Relaxed point defects in NiSi (P213)

Each is one defect in a periodic cell, named by the atoms that it adds and removes. Nearby atoms may have rearranged, and its site needn't be the most stable one. Unless it was free, the lattice is the bulk crystal's, which may come from another functional.

One interstitial C atom (CNi32Si32), relaxed in r2SCAN with the lattice free:
65
Lattice="-0.1001 8.9525 -0.0629 -0.1111 -0.0629 8.9313 8.8458 8.7907 8.7586" pbc="T T T"
Ni 1.547 4.118 2.707
Ni 1.586 8.418 2.689
Ni 2.605 6.18 3.936
Si 0.18 2.673 4.001
Si 0.298 7.079 3.997
Ni 2.149 10.783 4.159
Ni 4.709 13.67 4.718
Si 2.555 8.489 4.846
Si 2.518 4.005 4.883
Ni 0.269 4.904 4.924
Ni 4.923 9.099 4.912
Ni 0.324 0.387 4.958
Ni 3.917 6.99 6.093
Si 6.134 10.622 6.115
Ni 3.828 11.515 6.097
Si 1.683 6.242 6.189
Si 1.653 1.759 6.364
Ni 6.132 12.881 6.932
Si 3.931 4.796 7.018
Ni 6.219 8.356 7.038
Si 3.904 9.247 7.008
Ni 1.651 4.029 7.148
Ni 1.649 8.431 7.125
Si 4.847 11.441 8.192
Si 4.814 7.007 8.31
Ni 7.111 10.602 8.266
Ni 7.024 15.084 8.264
Ni 2.552 6.203 8.403
Ni 2.557 10.632 8.386
Si 0.367 2.617 8.484
Si 0.289 7.125 8.478
Ni 4.787 13.823 9.123
Si 7.09 8.413 9.224
Ni 4.851 9.2 9.186
Si 6.951 12.858 9.19
Ni 0.283 4.89 9.337
Si 2.508 3.997 9.373
Si 2.554 8.435 9.357
Ni 0.399 9.424 9.44
Ni 4.107 11.715 10.199
Ni 3.948 6.93 10.534
Si 6.172 10.609 10.504
Ni 8.341 11.493 10.459
Si 6.11 15.067 10.525
Ni 8.296 15.992 10.478
Si 1.633 6.233 10.664
Si 1.799 10.855 10.727
Si 8.383 9.286 11.446
Si 8.257 13.712 11.369
Si 3.859 4.741 11.458
Ni 6.138 8.332 11.453
Ni 6.048 12.822 11.487
Si 3.839 8.889 11.662
C 3.431 10.648 11.651
Ni 6.904 15.014 12.748
Si 4.79 6.864 12.831
Ni 6.83 10.527 12.78
Si 4.613 11.382 12.86
Si 6.994 8.299 13.686
Si 6.888 12.79 13.656
Ni 8.233 11.434 15.011
Si 5.988 15.041 14.99
Ni 8.257 15.909 14.966
Si 8.378 9.166 15.949
Si 8.266 13.656 15.875

One interstitial B atom (BNi32Si32), relaxed in r2SCAN with the lattice free:
65
Lattice="8.9658 0.0526 0.0527 0.0527 8.9658 -0.0528 9.0712 8.9658 8.9657" pbc="T T T"
Ni 0.431 5.2 0.153
Ni 4.911 0.452 0.436
Si 7.158 4.082 0.42
Ni 4.908 4.954 0.412
Si 2.723 8.539 0.38
Si 7.221 8.569 0.421
Ni 0.533 9.395 0.409
Si 2.595 4.069 0.467
B 9.731 3.79 1.528
Ni 4.104 7.205 1.74
Ni 4.074 2.724 1.76
Si 1.874 6.311 1.768
Si 6.342 6.259 1.759
Ni 8.562 7.177 1.788
Si 6.251 10.698 1.815
Si 10.74 1.961 1.859
Ni 8.269 2.468 1.862
Si 4.138 9.403 2.624
Ni 6.345 4.05 2.697
Si 8.588 4.934 2.672
Si 4.187 4.953 2.675
Ni 6.324 8.45 2.669
Ni 10.848 8.613 2.692
Si 8.584 9.335 2.691
Ni 11.054 4.124 2.991
Ni 7.248 6.273 4.011
Ni 11.75 6.369 4.044
Si 4.986 7.147 4.019
Si 9.5 7.179 3.997
Ni 11.743 10.782 3.994
Si 5.005 11.649 3.986
Si 9.492 11.648 4.049
Ni 7.268 10.737 4.054
Ni 9.471 4.959 4.915
Si 7.24 8.535 4.885
Si 11.737 8.585 4.907
Ni 5.027 9.428 4.895
Ni 9.52 9.418 4.943
Si 7.315 12.987 4.864
Ni 5.124 13.897 4.883
Si 11.842 13.096 5.008
Ni 8.59 7.198 6.188
Si 6.374 6.281 6.273
Ni 13.06 7.21 6.285
Si 6.406 10.75 6.27
Si 10.88 10.798 6.277
Ni 8.62 11.64 6.299
Ni 13.122 11.664 6.296
Si 10.891 15.266 6.254
Si 8.621 13.903 7.02
Si 8.635 9.383 7.141
Ni 10.851 12.988 7.133
Si 13.137 13.905 7.121
Ni 15.33 8.547 7.218
Ni 10.876 8.558 7.156
Si 13.108 9.432 7.17
Ni 15.335 13.02 7.156
Si 9.497 16.236 8.383
Ni 11.749 10.791 8.529
Ni 16.284 10.797 8.521
Si 14.001 11.66 8.536
Ni 11.81 15.221 8.483
Ni 16.224 15.271 8.475
Si 14.008 16.134 8.488
Si 9.505 11.695 8.612

One interstitial N atom (NNi32Si32), relaxed in r2SCAN with the lattice free:
65
Lattice="8.9833 -0.062 0.0622 -0.0621 8.9833 -0.0623 8.9832 8.8595 8.9832" pbc="T T T"
Ni 0.518 9.238 0.234
Si 6.963 4.183 0.275
Ni 0.458 4.969 0.35
Ni 4.827 4.977 0.423
Si 2.662 8.463 0.392
Si 7.174 8.544 0.447
Ni 4.921 0.455 0.517
Si 2.601 4.011 0.486
Ni 8.165 2.981 1.477
Ni 4.012 2.675 1.849
Si 1.817 6.246 1.783
Si 6.288 6.295 1.782
Ni 8.537 7.134 1.783
Ni 4.062 7.188 1.784
Si 1.868 10.614 1.808
Si 6.225 10.777 1.84
N 9.202 10.865 2.514
Si 4.114 4.945 2.695
Si 8.59 4.858 2.664
Ni 6.324 8.529 2.683
Si 4.07 9.377 2.689
Ni 6.238 4.046 2.754
Ni 10.832 8.343 2.75
Si 8.558 9.215 2.827
Ni 10.953 4.1 2.876
Ni 7.204 6.224 4.002
Si 4.955 7.114 4.041
Ni 11.706 6.204 4.111
Si 9.438 7.014 4.064
Ni 11.724 10.629 4.144
Si 4.899 11.596 4.05
Ni 6.983 10.565 4.203
Si 9.515 11.508 4.164
Si 7.134 12.893 4.835
Ni 9.371 13.742 4.85
Ni 4.928 13.858 4.895
Si 7.141 8.421 4.978
Si 11.668 8.399 4.98
Ni 9.438 9.235 5.036
Ni 13.863 9.269 5.019
Si 11.666 12.925 4.958
Ni 8.471 11.53 6.245
Si 6.301 6.241 6.261
Ni 8.533 7.021 6.253
Ni 13.021 7.046 6.333
Si 10.728 15.112 6.265
Si 10.751 10.628 6.365
Si 15.184 10.622 6.41
Ni 12.94 11.533 6.358
Ni 15.152 12.895 7.123
Si 8.47 13.779 7.084
Si 12.948 13.766 7.138
Ni 10.798 8.36 7.175
Si 8.533 9.267 7.195
Ni 10.69 12.863 7.155
Ni 15.254 8.36 7.285
Si 13.015 9.276 7.251
Si 9.383 15.953 8.434
Ni 16.083 10.563 8.534
Si 9.352 11.477 8.521
Ni 11.645 15.077 8.504
Ni 16.093 15.178 8.464
Si 13.826 16.04 8.534
Ni 11.599 10.634 8.62
Si 13.834 11.535 8.584

One interstitial O atom (Ni32OSi32), relaxed in r2SCAN with the lattice free:
65
Lattice="0.1604 8.9247 -0.0239 -0.0416 -0.0236 8.7354 9.4442 9.0636 8.669" pbc="T T T"
Ni 0.05 0.272 0.423
Ni 0.535 4.764 0.526
Ni 2.015 4.211 2.68
Ni 1.522 8.162 2.855
Si 0.594 2.488 3.845
Ni 3.04 6.376 3.83
Ni 3.138 10.957 3.769
Si 0.436 6.824 4.036
Si 2.891 8.684 4.61
Si 2.864 4.218 4.817
Ni 5.388 13.924 4.8
Ni 0.465 4.672 4.888
Ni 0.508 9.231 4.9
Si 1.903 1.868 5.986
Si 1.928 6.346 6.038
Ni 4.268 7.234 6.013
Ni 4.399 11.688 5.982
Si 6.578 6.393 6.07
Ni 2.112 8.597 6.914
Si 4.35 9.451 6.879
Ni 1.954 4.193 7.02
Si 4.256 4.978 6.971
Ni 6.588 8.61 6.969
Ni 6.719 13.097 7
Ni 3.064 10.962 8.074
Ni 2.866 6.466 8.225
Si 0.547 7.062 8.247
Si 5.253 7.15 8.208
Ni 7.574 10.856 8.202
Si 5.323 11.673 8.203
Ni 7.714 15.266 8.167
Si 0.543 2.523 8.253
Si 3.144 8.641 8.973
Si 2.865 4.213 9.148
Si 7.443 8.544 9.13
Ni 5.308 9.463 9.148
Si 7.678 13.069 9.133
Ni 5.369 13.871 9.161
O 2.019 9.277 10.09
Si 1.903 2.07 10.344
Ni 4.369 7.19 10.342
Ni 4.386 11.668 10.349
Ni 9.012 16.033 10.334
Si 1.948 6.29 10.402
Si 6.694 10.838 10.43
Ni 9.02 11.587 10.365
Si 6.774 15.276 10.397
Si 4.29 4.94 11.321
Ni 6.742 13.058 11.342
Si 9.064 13.807 11.336
Ni 6.634 8.579 11.382
Si 4.458 9.441 11.355
Si 8.842 9.388 11.357
Si 5.177 7.206 12.597
Ni 7.56 10.854 12.6
Si 5.324 11.678 12.593
Ni 7.616 15.248 12.576
Si 7.541 8.582 13.526
Ni 5.334 9.432 13.547
Si 7.606 13.039 13.529
Ni 9.028 11.595 14.713
Si 6.684 10.854 14.792
Ni 8.976 16.019 14.767
Si 8.911 9.372 15.662
Si 9.057 13.784 15.723

One interstitial Fe atom (FeNi32Si32, net moment 0.9 μB), relaxed in r2SCAN with the lattice free:
65
Lattice="-8.9534 -0.0241 -0.0281 0.0282 -0.0322 8.9645 9.0057 9.0539 8.9606" pbc="T T T"
Si -7.126 1.789 1.767
Si -4.911 0.498 2.631
Si -0.406 0.468 2.668
Ni -1.751 1.976 3.927
Ni -6.288 1.867 3.977
Si -4.074 2.743 4.017
Si 0.464 2.77 4.016
Ni -8.359 0.51 4.871
Fe -4.052 0.6 4.865
Si -1.814 4.126 4.905
Si 2.685 4.141 4.895
Si -1.59 -0.023 4.951
Ni 0.474 4.984 4.952
Ni -0.444 2.723 6.237
Ni -4.963 2.755 6.243
Si -2.69 1.827 6.26
Si 1.82 1.863 6.301
Si -2.685 6.066 6.616
Si -4.89 0.398 7.047
Si -0.397 0.46 7.149
Si -0.439 4.942 7.14
Si 4.04 4.942 7.144
Ni -2.672 3.907 7.199
Ni 1.78 4.072 7.16
Ni -6.215 1.754 8.454
Ni -1.746 1.814 8.525
Si -4.046 2.663 8.517
Si 0.469 2.671 8.487
Ni 2.684 6.321 8.487
Si 0.456 7.253 8.501
Si 4.951 7.26 8.47
Ni -1.694 6.345 8.629
Si 2.73 4.093 9.346
Ni 0.504 4.946 9.337
Si 2.697 8.645 9.329
Ni -4.01 0.452 9.38
Ni 0.489 0.466 9.402
Si -1.762 4.061 9.405
Ni 4.992 4.998 9.389
Si 7.187 8.678 9.43
Ni 3.994 7.258 10.575
Si -2.671 1.819 10.748
Ni -4.928 2.718 10.697
Ni -0.399 2.66 10.706
Si 1.79 6.342 10.719
Ni -0.425 7.305 10.72
Si 6.276 6.39 10.82
Si -0.327 4.866 11.511
Ni -2.737 4.045 11.615
Ni 1.85 4.05 11.596
Si 4.051 5 11.588
Ni 1.845 8.56 11.623
Ni 6.337 8.653 11.675
Si 4.563 7.335 12.743
Ni -1.556 6.087 12.779
Ni 2.586 6.286 12.971
Si 0.415 7.248 13.003
Ni 4.943 5.058 13.833
Si 2.781 8.659 13.868
Ni 6.08 7.473 14.131
Ni -0.491 7.194 15.24
Si 1.766 6.346 15.253
Ni 3.93 7.142 15.285
Ni 1.828 8.59 16.101
Ni 6.362 8.704 16.235
